Relaxed structures: amorphous SiO2/HfO2 with an oxide layer of 75% Ge and 25% Sn

Each slab has the added oxide between SiO2 below and HfO2 above. Learned potentials melted, quenched and relaxed it. DFT then relaxed only its middle, for up to 12 steps.

A slab (Ge6Hf24O112Si24Sn2), relaxed in r2SCAN:
168
Lattice="10.5 0 0 0 10.5 0 0 0 29" pbc="T T F"
O 1.498 8.148 5.084
O 4.139 8.991 5.214
O 9.318 9.075 5.186
O 3.448 6.298 5.504
O 6.758 9.815 5.454
Si 2.994 7.885 5.687
Si 0.307 8.926 5.875
O 0.81 10.486 5.979
Si 5.265 9.789 6.14
Si 8.231 9.89 6.112
O 5.073 0.924 6.315
O 8.931 0.849 6.504
O 4.364 3.748 6.545
O 0.397 2.699 6.757
Si 3.603 5.219 6.765
Si 0.012 1.104 6.867
Si 4.455 2.186 7.152
O 2.082 4.79 7.196
O 2.825 8.132 7.295
O 10.45 8.149 7.294
O 2.952 1.601 7.35
O 5.263 8.869 7.518
O 8.076 9.159 7.545
Si 1.056 3.74 7.865
O 4.382 6.175 7.873
O 8.307 6.559 7.965
Si 9.045 8.014 8.123
Si 4.171 7.804 8.153
O 0.596 0.721 8.365
O 5.297 2.321 8.551
Si 2.056 1.378 8.683
O 6.665 4.502 8.666
O 10.365 4.466 8.672
O 1.788 2.93 9.066
Si 7.495 5.799 9.147
O 8.239 2.673 9.245
Si 6.62 3.045 9.305
O 9.147 8.213 9.718
Si 9.341 3.815 9.819
O 6.505 6.891 9.827
O 4.089 7.802 9.763
O 2.886 0.762 9.909
O 8.53 5.171 10.225
Si 5.151 6.98 10.719
O 6.33 3.265 10.883
O 5.227 0.483 11
O 10.044 3.181 11.136
Si 3.783 1.267 11.162
O 4.777 5.483 11.226
Si 8.716 8.46 11.239
O 7.637 9.703 11.347
O 3.94 2.869 11.416
Si 5.139 3.956 11.749
O 5.339 8.065 11.935
Ge 5.981 9.692 11.874
O 10.138 8.713 11.954
O 7.994 7.253 12.101
O 3.08 0.662 12.485
O 0.539 5.115 12.529
Si 10.134 3.786 12.66
O 8.646 4.256 13.078
O 1.648 7.26 13.226
O 5.619 4.029 13.318
Si 0.308 8.164 13.313
O 2.897 4.765 13.566
Si 1.576 5.672 13.641
O 5.565 10.199 13.603
O 0.424 2.818 13.735
Si 8.062 7.311 13.721
Ge 3.888 0.611 14.018
O 9.644 7.23 14.046
O 0.64 9.498 14.117
O 7.561 8.793 14.162
O 7.988 1.996 14.642
Sn 7.508 3.912 14.621
O 7.111 6.256 14.561
O 4.386 2.055 14.716
O 3.31 9.659 14.73
Sn 4.15 4.039 14.927
Si 6.352 9.502 14.956
O 0.977 5.607 15.164
Si 1.748 9.831 15.224
O 1.747 0.952 15.373
Ge 0.947 2.505 15.388
O 4.371 5.965 15.472
O 5.587 8.38 15.845
Ge 5.89 6.6 15.93
O 6.616 0.181 15.958
O 6.007 3.929 16.012
O 8.875 4.702 15.954
Ge 8.198 1.066 16.102
O 2.327 3.434 16.14
Ge 10.106 5.942 16.193
O 10.035 2.388 16.383
O 1.661 8.83 16.449
O 9.292 10.282 16.449
O 9.572 7.502 16.656
O 7.705 1.979 17.588
O 6.52 6.764 17.552
O 0.19 5.205 17.75
O 4.236 2.241 17.936
Hf 9.4 3.415 18.044
Hf 9.693 8.987 18.006
O 4.282 10.063 18.034
O 4.313 4.747 18.055
Hf 5.957 3.413 18.174
O 0.797 10.427 18.191
Hf 2.67 3.471 18.289
O 7.678 4.488 18.275
Hf 2.447 9.065 18.272
O 7.644 9.503 18.318
Hf 5.777 8.669 18.4
O 3.859 7.589 18.497
O 0.791 2.881 18.561
O 1.015 7.841 18.914
O 9.136 7.255 19.326
Hf 7.732 0.668 19.567
Hf 4.28 0.917 19.573
O 6.099 1.982 19.644
O 9.268 2.024 19.593
Hf 4.32 6.021 19.608
Hf 7.614 6.022 19.574
Hf 0.404 6.109 19.585
Hf 0.695 1.154 19.695
O 2.377 5.075 19.832
O 2.634 2.123 19.87
O 6.003 7.295 19.909
O 5.878 4.683 20.033
O 9.498 10.043 20.039
O 9.411 4.773 20.084
O 5.873 9.983 20.069
O 2.534 10.061 20.08
O 0.687 0.674 21.713
O 4.172 0.666 21.707
O 7.692 0.668 21.712
O 0.689 5.923 21.707
O 4.188 5.919 21.71
O 7.67 5.922 21.712
O 0.682 3.4 21.91
O 4.181 3.39 21.894
O 7.677 3.396 21.9
O 0.687 8.646 21.899
O 4.185 8.642 21.902
O 7.689 8.646 21.91
Hf 2.435 4.513 22.191
Hf 5.927 4.515 22.195
Hf 9.429 4.511 22.193
Hf 2.436 9.764 22.193
Hf 5.935 9.757 22.191
Hf 9.439 9.765 22.199
Hf 0.683 1.927 23.296
Hf 4.179 1.926 23.288
Hf 7.68 1.929 23.29
Hf 0.687 7.179 23.29
Hf 4.184 7.175 23.294
Hf 7.683 7.175 23.296
O 2.431 0.635 23.668
O 5.929 0.635 23.655
O 9.437 0.637 23.67
O 2.436 3.077 23.719
O 5.927 3.076 23.719
O 9.425 3.076 23.718
O 2.436 5.886 23.662
O 5.929 5.883 23.673
O 9.432 5.886 23.659
O 2.434 8.328 23.72
O 5.934 8.325 23.721
O 9.439 8.325 23.722

A slab (Ge6Hf24O112Si24Sn2), relaxed in r2SCAN:
168
Lattice="10.5 0 0 0 10.5 0 0 0 29" pbc="T T F"
O 9.98 6.447 5.042
O 8.835 9.25 5.062
O 1.002 4.284 5.388
O 8.344 1.584 5.469
Si 9.176 7.733 5.68
O 4.013 0.08 5.843
O 3.7 4.014 5.805
O 8.813 4.104 5.783
O 5.351 8.254 5.836
O 2.123 1.965 5.908
Si 10.143 5.045 5.882
O 7.734 7.048 5.872
Si 8.335 0.041 5.991
O 6.27 3.27 6.054
Si 2.203 3.553 6.213
Si 7.845 2.907 6.304
O 1.362 9.98 6.267
O 6.756 10.362 6.331
O 5.545 5.747 6.423
Si 2.582 0.539 6.496
Si 5.262 9.753 6.459
Si 5.084 4.227 6.622
Si 6.294 7.138 6.553
O 10.095 8.07 6.977
O 9.394 0.018 7.246
Si 0.196 9.522 7.332
O 10.331 5.324 7.484
O 1.98 3.914 7.802
O 7.871 2.614 7.919
O 4.989 9.603 8.046
O 2.798 0.661 8.095
O 6.611 7.559 8.101
O 4.756 4.007 8.191
Si 0.583 4.335 8.531
O 10.26 2.956 8.704
O 0.914 9.46 8.781
O 3.005 8.295 8.972
Si 5.939 8.71 9.034
Si 2.473 9.863 9.047
Si 8.63 2.987 9.325
O 5.751 1.692 9.451
Si 5.625 3.364 9.46
O 7.156 3.886 9.709
O 6.97 9.755 9.707
O 8.477 1.276 9.808
Si 6.876 0.783 10.137
O 0.881 4.85 10.068
O 3.74 6.027 10.293
Si 3.626 7.609 10.3
O 5.167 8.134 10.318
O 2.998 10.46 10.452
O 4.669 3.646 10.739
O 9.057 3.19 11.034
Si 8.685 1.694 11.474
Si 4.082 4.953 11.471
Si 1.103 4.391 11.634
O 2.795 8.168 11.602
O 7.158 1.138 11.738
O 1.128 2.743 11.802
Si 2.948 9.773 11.92
O 2.624 4.736 12.151
O 9.79 0.931 12.315
O 5.239 5.448 12.495
O 1.714 0.071 12.598
O 0.029 5.202 12.568
Si 0.815 1.422 12.664
O 4.328 9.904 12.748
O 7.934 5.946 13.046
Si 6.358 6.022 13.534
Si 9.458 5.798 13.653
O 5.929 7.581 13.765
Ge 4.767 8.852 14.09
O 0.856 1.836 14.22
O 9.921 7.288 14.198
O 3.208 8.322 14.726
O 9.412 4.782 14.925
O 6.33 5.176 14.902
O 5.724 9.909 15.093
O 10.164 9.987 15.3
Ge 0.868 0.746 15.574
Ge 9.97 8.269 15.644
O 2.357 0.01 16.085
O 1.616 4.667 16.092
O 4.452 3.043 16.206
Ge 2.727 8.797 16.405
Sn 6.144 4.189 16.549
O 1.032 7.811 16.491
O 8.389 8.115 16.509
Sn 10.197 4.134 16.569
O 0.676 2.088 16.715
Ge 3.156 4.15 16.716
Hf 6.656 9.627 16.735
O 7.832 0.631 16.881
O 8.045 3.477 16.935
O 4.391 5.413 16.974
O 4.367 8.324 17.039
O 9.924 5.837 18.015
O 6.602 5.597 18.118
O 5.647 0.133 18.294
Hf 8.284 1.849 18.346
O 2.274 8.94 18.267
O 10.038 3.281 18.446
O 2.603 3.611 18.353
Hf 4.796 6.892 18.399
O 6.561 8.219 18.373
O 6.146 2.737 18.543
O 10.006 0.773 18.582
Hf 8.264 7.099 18.609
O 3.147 1.081 18.747
O 2.862 6.357 18.724
Hf 1.067 7.265 18.691
O 9.833 8.406 18.656
Hf 1.232 1.885 18.81
Ge 4.811 1.585 19.189
O 7.935 0.336 19.858
Hf 6.446 4.343 19.942
Hf 9.865 4.532 20.019
Hf 2.851 4.718 20.026
Hf 6.326 9.569 20.005
Hf 2.902 9.801 19.998
Hf 9.834 9.854 20.016
O 4.795 5.521 20.061
O 8.162 5.643 20.087
O 0.994 5.694 20.164
O 4.565 8.301 20.213
O 1.19 0.389 20.269
O 8.159 3.079 20.331
O 4.555 3.023 20.386
O 1.149 3.133 20.437
O 8.069 8.297 20.431
O 1.195 8.354 20.455
O 4.756 0.383 20.556
O 2.87 4.194 22.076
O 6.375 4.198 22.078
O 9.871 4.195 22.073
O 2.885 9.448 22.083
O 6.381 9.449 22.088
O 9.876 9.444 22.085
O 2.876 1.672 22.273
O 6.377 1.675 22.279
O 9.876 1.671 22.267
O 2.876 6.924 22.271
O 6.376 6.925 22.278
O 9.876 6.924 22.271
Hf 1.125 2.789 22.557
Hf 4.625 2.79 22.564
Hf 8.127 2.79 22.561
Hf 1.127 8.04 22.566
Hf 4.628 8.041 22.57
Hf 8.128 8.043 22.571
Hf 2.877 0.206 23.665
Hf 6.378 0.207 23.669
Hf 9.878 0.208 23.663
Hf 2.873 5.454 23.657
Hf 6.375 5.455 23.662
Hf 9.874 5.453 23.655
O 1.123 4.165 24.026
O 4.623 4.164 24.031
O 8.125 4.166 24.03
O 1.13 9.415 24.035
O 4.628 9.417 24.04
O 8.128 9.416 24.043
O 1.124 1.357 24.088
O 4.624 1.357 24.093
O 8.131 1.358 24.09
O 1.125 6.604 24.087
O 4.622 6.604 24.093
O 8.127 6.605 24.091

A slab (Ge6Hf24O112Si24Sn2), relaxed in r2SCAN:
168
Lattice="10.5 0 0 0 10.5 0 0 0 29" pbc="T T F"
O 6.786 10.088 5.158
O 1.712 0.873 5.287
O 9.535 0.22 5.364
O 4.285 0.281 5.352
O 4.627 8.132 5.418
O 7.779 2.079 5.718
O 3.583 2.873 5.71
O 4.343 5.45 5.665
O 2.183 6.984 5.733
Si 5.308 9.598 5.769
Si 8.001 0.454 5.896
Si 3.167 1.306 5.919
O 9.868 6.897 6.043
Si 0.483 0.132 6.098
Si 3.774 6.914 6.129
O 8.024 4.979 6.309
O 0.832 9.074 6.372
Si 4.42 4.039 6.493
Si 0.841 7.464 6.521
Si 7.532 3.424 6.642
O 5.934 3.531 6.7
Si 8.569 6.41 6.932
O 7.524 7.674 7.174
O 5.565 9.463 7.366
O 7.997 10.326 7.426
O 0.487 0.898 7.545
O 3.092 1.121 7.524
O 3.866 6.94 7.774
Si 7.041 9.083 7.928
O 8.294 2.97 7.993
O 3.903 4.361 8.007
O 1.005 6.893 8.045
O 9.058 6.115 8.442
Si 1.804 0.98 8.49
Si 3.947 5.738 8.88
O 1.859 9.905 9.043
Si 10.476 6.517 9.214
O 6.58 1.486 9.424
Si 7.957 2.373 9.449
O 6.934 9.268 9.53
O 1.313 1.847 9.747
O 9.164 1.384 9.775
O 5.277 5.76 9.874
O 0.363 5.15 9.991
O 2.789 5.834 10.011
Si 6.232 0.096 10.218
O 0.309 7.826 10.191
Si 1.192 9.215 10.364
O 4.644 10.313 10.364
O 7.977 3.569 10.538
Si 0.017 1.315 10.613
Si 1.695 5.055 10.922
O 0.138 10.261 10.991
O 2.191 3.58 11.292
O 2.439 9.275 11.422
Si 5.347 5.389 11.485
O 6.803 0.362 11.689
O 4.667 3.918 11.68
Si 3.682 10.302 11.687
O 3.434 1.392 12.024
O 10.367 2.165 11.967
Si 8.108 4.24 12.007
O 6.821 5.199 12.117
Si 3.397 3.025 12.222
O 9.338 5.256 12.259
O 1.386 5.744 12.353
O 4.743 6.658 12.363
O 4.403 9.579 12.957
O 8.229 3.034 13.121
Si 9.407 1.9 13.243
Si 0.008 5.873 13.189
O 8.829 0.368 13.338
Ge 7.149 10.305 13.281
O 10.417 7.486 13.426
Ge 5.095 8.031 13.397
O 6.788 8.57 13.445
O 3.227 3.468 13.757
O 6.388 0.754 14.509
O 10.371 2.085 14.536
O 10.364 5.132 14.633
O 4.427 7.73 15.021
Ge 10.281 8.227 14.97
O 0.523 9.782 15.021
O 3.22 1.417 15.242
O 2.353 5.534 15.396
O 8.665 7.98 15.535
Ge 10.392 0.782 15.702
Hf 3.339 3.403 15.692
Ge 3.74 6.448 16.001
O 4.744 5.015 16.085
O 8.757 0.611 16.211
Ge 0.636 5.266 16.211
Hf 6.928 1.306 16.3
O 5.396 2.728 16.314
O 0.717 7.354 16.27
Sn 3.781 0.515 16.805
O 1.433 3.779 16.854
O 0.989 1.113 16.983
O 5.69 0.014 17.259
O 7.889 2.96 17.343
O 9.666 5.557 17.332
Hf 8.312 7.369 17.342
Sn 6.17 4.225 17.537
O 6.922 6.06 17.521
O 3.238 6.9 17.623
O 2.861 9.521 17.661
O 3.279 2.242 17.885
O 7.956 9.317 17.988
Hf 1.316 7.89 18.185
Hf 1.121 2.22 18.589
O 4.675 4.675 18.845
O 9.744 7.585 18.839
O 1.269 5.998 18.986
O 9.884 1.171 19.126
O 6.184 2.763 19.11
O 10.303 3.618 19.206
O 0.772 9.513 19.152
Hf 8.348 2.577 19.343
Hf 6.295 9.661 19.271
O 4.812 8.457 19.39
Hf 9.8 5.507 19.464
Hf 3.301 5.943 19.524
Hf 9.297 9.681 19.575
O 4.78 0.592 19.682
Hf 4.254 2.638 19.659
Hf 3.215 9.744 19.665
O 2.305 1.154 20.026
O 8.058 4.508 20.004
O 7.646 0.679 20.06
O 2.615 4.123 20.094
O 2.451 7.858 20.081
O 7.608 8.294 20.151
O 3.736 2.646 21.712
O 8.987 2.642 21.708
O 3.737 6.144 21.71
O 8.986 6.14 21.709
O 3.736 9.643 21.711
O 8.986 9.64 21.709
O 1.208 2.642 21.907
O 6.459 2.641 21.906
O 1.209 6.143 21.906
O 6.457 6.141 21.904
O 1.208 9.643 21.906
O 6.457 9.641 21.904
Hf 2.321 0.893 22.195
Hf 7.571 0.891 22.191
Hf 2.321 4.394 22.195
Hf 7.572 4.391 22.191
Hf 2.322 7.893 22.194
Hf 7.571 7.892 22.191
Hf 4.986 2.641 23.296
Hf 10.234 2.641 23.295
Hf 4.985 6.141 23.295
Hf 10.233 6.14 23.294
Hf 4.985 9.64 23.296
Hf 10.235 9.64 23.295
O 0.879 0.891 23.719
O 3.687 0.894 23.669
O 6.129 0.891 23.717
O 8.937 0.894 23.666
O 0.878 4.391 23.717
O 3.687 4.398 23.671
O 6.129 4.39 23.717
O 8.937 4.393 23.667
O 0.879 7.892 23.718
O 3.688 7.894 23.67
O 6.13 7.89 23.715
O 8.937 7.892 23.666

A slab (Ge6Hf24O112Si24Sn2), relaxed in r2SCAN:
168
Lattice="10.5 0 0 0 10.5 0 0 0 29" pbc="T T F"
O 10.209 9.089 5.219
O 7.659 10.104 5.21
O 9.969 1.146 5.307
O 5.818 1.536 5.324
O 5.078 9.391 5.284
O 4.571 6.675 5.4
O 2.568 8.235 5.42
O 1.618 2.688 5.57
Si 9.177 10.267 5.74
Si 6.171 0 5.785
O 4.926 4.071 5.771
O 2.42 5.132 5.811
Si 4.148 8.184 5.874
Si 1.2 8.951 5.934
O 1.77 10.483 5.945
O 7.561 3.459 5.959
Si 0.911 1.338 6.076
Si 6.017 2.934 6.163
Si 4.015 5.354 6.189
Si 1.333 4.062 6.404
O 10.188 4.301 6.411
Si 8.727 3.839 7.048
O 0.701 8.116 7.238
O 6.209 0.022 7.415
O 9.097 10.41 7.38
O 4.386 8.223 7.496
O 0.667 1.459 7.675
O 5.759 2.565 7.734
O 4.184 5.686 7.797
O 1.819 3.884 7.926
O 8.077 5.046 7.909
O 8.884 2.545 8.021
Si 9.695 1.157 8.266
Si 5.887 1.155 8.525
Si 4.749 7.035 8.557
O 1.798 6.381 8.808
O 6.361 6.863 8.767
Si 0.97 7.788 8.772
Si 1.516 4.838 9.212
Si 7.236 5.583 9.184
O 4.598 0.567 9.273
O 1.956 8.904 9.398
O 7.056 1.342 9.634
O 10.441 4.854 9.626
O 10.14 7.543 9.627
O 9.837 0.644 9.813
O 6.25 4.533 9.919
O 4.043 7.362 9.991
O 8.221 6.047 10.358
Si 9.794 6.148 10.401
O 2.338 4.464 10.563
Si 2.913 8.375 10.604
Si 4.378 0.421 10.864
O 3.352 1.669 11.064
Si 6.935 1.444 11.253
O 3.635 9.596 11.318
Si 9.932 0.902 11.427
O 0.632 2.048 11.524
Si 5.998 4.333 11.513
O 5.802 0.338 11.647
O 1.892 7.849 11.725
O 6.152 2.751 11.755
O 8.424 1.351 11.862
O 4.512 4.847 11.897
O 10.356 6.181 11.9
Si 2.146 1.959 12.056
Si 2.945 4.708 12.055
O 6.999 5.051 12.506
O 10.416 10.259 12.507
Si 1.073 6.875 12.713
O 2.616 3.308 12.883
O 2.207 5.755 13.008
O 2.32 0.987 13.332
O 0.413 7.586 14.013
Sn 0.697 0.281 14.32
Sn 6.715 5.311 14.415
O 7.979 6.805 14.402
O 10.15 1.839 14.707
O 4.993 6.187 14.672
Hf 3.151 2.384 14.921
O 4.815 3.484 14.993
Ge 9.61 6.768 15.009
O 10.041 5.088 15.062
O 4.813 1.094 15.177
O 7.404 3.659 15.314
O 5.568 8.686 15.304
O 2.141 0.633 15.704
Ge 6.114 2.457 15.725
O 1.908 3.687 15.765
O 7.073 0.859 15.936
Hf 10.366 3.39 16.007
Ge 4.75 7.201 16.076
Ge 5.529 10.201 16.103
O 9.479 7.794 16.378
O 3.188 7.987 16.373
O 4.046 5.745 17.305
O 6.156 6.903 17.263
O 0.666 1.894 17.437
O 4.239 10.277 17.379
O 6.058 2.47 17.544
O 3.388 2.601 17.587
O 8.665 2.9 17.683
O 0.26 4.363 17.727
O 6.555 9.633 17.678
O 8.991 9.833 17.73
Hf 2.496 4.512 17.791
O 1.504 6.391 17.752
Hf 7.979 7.972 17.766
O 1.448 9.452 17.805
Hf 2.41 0.806 17.865
O 8.556 5.896 17.908
Hf 7.788 0.932 18.036
Ge 2.384 7.917 17.987
Ge 8.075 4.363 18.545
Hf 5.158 6.193 19.023
O 3.913 7.937 19.018
Hf 4.864 2.587 19.184
Hf 10.473 2.673 19.195
Hf 10.473 6.071 19.155
Hf 5.147 9.67 19.2
Hf 10.401 9.669 19.206
O 9.336 7.857 19.285
O 4.013 4.426 19.353
O 6.548 4.444 19.405
O 3.88 0.842 19.514
O 9.24 1.032 19.469
O 1.284 0.894 19.634
O 6.487 0.892 19.597
O 6.491 7.869 19.61
O 1.452 4.328 19.678
O 1.304 7.866 19.663
O 9.27 4.335 19.833
O 0.163 2.63 21.283
O 5.414 2.632 21.287
O 0.168 6.133 21.285
O 5.417 6.13 21.286
O 0.166 9.634 21.285
O 5.416 9.633 21.287
O 2.691 2.632 21.485
O 7.942 2.63 21.482
O 2.695 6.13 21.483
O 7.944 6.131 21.48
O 2.694 9.632 21.483
O 7.943 9.631 21.489
Hf 1.581 0.88 21.768
Hf 6.831 0.881 21.772
Hf 1.581 4.381 21.77
Hf 6.83 4.381 21.769
Hf 1.583 7.881 21.769
Hf 6.832 7.88 21.771
Hf 4.166 2.631 22.874
Hf 9.418 2.63 22.87
Hf 4.169 6.129 22.873
Hf 9.417 6.129 22.87
Hf 4.168 9.631 22.872
Hf 9.421 9.63 22.874
O 0.216 0.882 23.242
O 5.464 0.882 23.245
O 0.213 4.38 23.24
O 5.464 4.38 23.243
O 0.215 7.882 23.241
O 5.465 7.879 23.243
O 3.023 0.881 23.296
O 8.275 0.883 23.298
O 3.022 4.381 23.298
O 8.273 4.381 23.293
O 3.024 7.881 23.295
O 8.274 7.878 23.297

A slab (Ge6Hf24O112Si24Sn2), relaxed in r2SCAN:
168
Lattice="10.5 0 0 0 10.5 0 0 0 30" pbc="T T F"
O 7.376 3.233 5.402
O 6.539 0.26 5.81
Si 7.037 1.801 6.187
O 9.09 5.178 6.302
Si 7.638 4.477 6.443
O 6.461 5.6 6.356
O 8.537 1.467 6.715
O 4.227 7.091 6.816
O 10.352 9.984 6.772
O 5.668 2.308 6.927
O 6.605 8.215 6.875
O 0.634 2.072 6.995
O 10.481 7.232 7.03
Si 6.073 9.755 7.027
Si 5.798 6.813 7.185
O 4.453 9.65 7.164
Si 9.944 0.983 7.302
O 2.06 8.692 7.297
O 3.15 3.108 7.392
O 0.946 4.693 7.404
Si 10.15 5.696 7.428
Si 0.469 8.68 7.548
Si 3.575 8.362 7.634
Si 1.544 3.213 7.733
O 7.687 3.846 7.941
Si 4.573 2.698 8.053
O 6.627 10.364 8.443
O 5.784 6.479 8.793
O 9.738 0.863 8.902
O 9.519 5.755 8.921
O 4.537 1.378 9.009
O 5.279 3.87 8.968
O 0.088 8.867 9.13
O 3.736 7.984 9.223
O 1.504 2.949 9.321
Si 6.876 3.673 9.326
Si 5.978 0.838 9.574
O 7.01 2.112 9.737
O 1.626 0.393 9.845
Si 0.099 10.326 9.809
Si 4.989 7.287 9.955
O 7.467 4.723 10.365
Si 8.783 5.702 10.361
Si 1.881 1.87 10.486
O 6.027 8.382 10.565
O 8.31 7.209 10.667
O 5.813 0.428 11.143
O 4.474 6.41 11.216
O 9.957 10.228 11.247
O 3.301 2.03 11.326
O 9.636 5.18 11.61
Si 7.243 7.97 11.58
O 1.056 1.833 11.938
O 7.908 9.181 12.363
Si 6.385 1.158 12.481
O 8.014 1.159 12.497
Si 8.992 10.362 12.495
Si 4.922 6.779 12.747
O 6.515 7.099 12.731
Si 2.504 1.815 12.773
O 5.857 2.629 12.812
O 4.086 8.158 13.144
Si 9.383 5.365 13.229
O 2.991 0.393 13.504
O 9.486 6.941 13.54
O 5.761 0.115 13.72
O 7.947 4.721 13.733
O 4.773 5.513 13.718
O 2.502 3.084 13.758
O 0.063 4.444 13.829
O 9.919 10.195 13.838
Ge 4.175 9.686 13.952
Sn 6.128 4.129 14.081
Si 1.188 3.606 14.619
O 0.51 2.145 14.938
Sn 9.976 8.351 14.902
O 8.139 1.173 15.184
O 1.294 7.685 15.248
O 7.995 8.816 15.327
Ge 9.854 1.006 15.515
O 5.134 3.344 15.586
Hf 6.77 10.366 15.635
O 4.607 9.293 15.65
O 1.695 4.573 15.779
O 9.581 7.03 16.418
O 10.314 10.114 16.457
O 7.348 3.654 16.571
Hf 1.172 6.287 16.656
O 6.026 7.02 16.658
O 6.089 1.306 17.042
Si 5.878 2.946 16.971
Ge 4.528 7.833 16.952
O 3.109 6.875 17.139
O 9.641 1.909 17.223
Hf 7.887 7.713 17.198
Ge 8.877 3.465 17.378
O 10.007 4.78 17.387
O 6.826 9.446 17.418
O 5.231 3.339 18.392
O 4.601 8.792 18.486
O 9.069 8.938 18.538
Hf 10.066 0.33 18.67
O 1.451 1.534 18.722
O 0.692 6.848 18.652
O 1.85 4.502 18.809
Hf 6.091 0.081 18.891
O 4.236 0.865 18.934
O 1.397 9.644 18.949
O 8.4 3.76 19.045
O 7.996 6.678 19.038
O 8.044 0.794 19.101
Hf 9.71 5.546 19.329
O 4.737 6.143 19.436
Ge 2.646 0.38 19.529
Ge 3.117 5.446 19.552
O 10.027 1.781 20.276
Hf 4.801 2.735 20.318
Hf 1.262 2.917 20.253
Hf 4.546 7.936 20.319
Hf 1.061 8.112 20.255
Hf 8.423 8.268 20.319
Hf 8.014 2.393 20.464
O 2.675 6.896 20.517
O 6.42 9.019 20.478
O 6.213 1.329 20.587
O 3.079 9.424 20.749
O 2.849 1.667 20.81
O 3.228 4.178 20.825
O 10.267 4.317 20.809
O 9.904 6.98 20.791
O 9.994 9.548 20.803
O 6.47 3.846 20.878
O 1.26 2.98 22.466
O 4.754 2.981 22.465
O 8.257 2.986 22.46
O 1.255 8.232 22.462
O 4.763 8.233 22.461
O 8.254 8.233 22.463
O 8.258 0.261 22.647
O 1.256 0.256 22.663
O 4.76 0.257 22.656
O 1.26 5.506 22.658
O 4.757 5.508 22.654
O 8.257 5.509 22.655
Hf 6.506 4.393 22.945
Hf 10.007 4.395 22.945
Hf 3.007 9.644 22.945
Hf 6.51 9.641 22.945
Hf 10.005 9.644 22.946
Hf 3.008 4.391 22.95
Hf 1.257 1.729 24.05
Hf 4.759 1.726 24.047
Hf 8.257 1.728 24.042
Hf 1.258 6.978 24.046
Hf 4.759 6.978 24.045
Hf 8.256 6.978 24.047
O 3.007 3.019 24.424
O 6.506 3.018 24.416
O 10.006 3.021 24.417
O 3.007 8.271 24.414
O 6.507 8.27 24.421
O 10.002 8.271 24.418
O 3.009 0.578 24.473
O 6.512 0.577 24.47
O 10.002 0.58 24.473
O 3.009 5.83 24.473
O 6.506 5.827 24.472
O 10.007 5.829 24.471
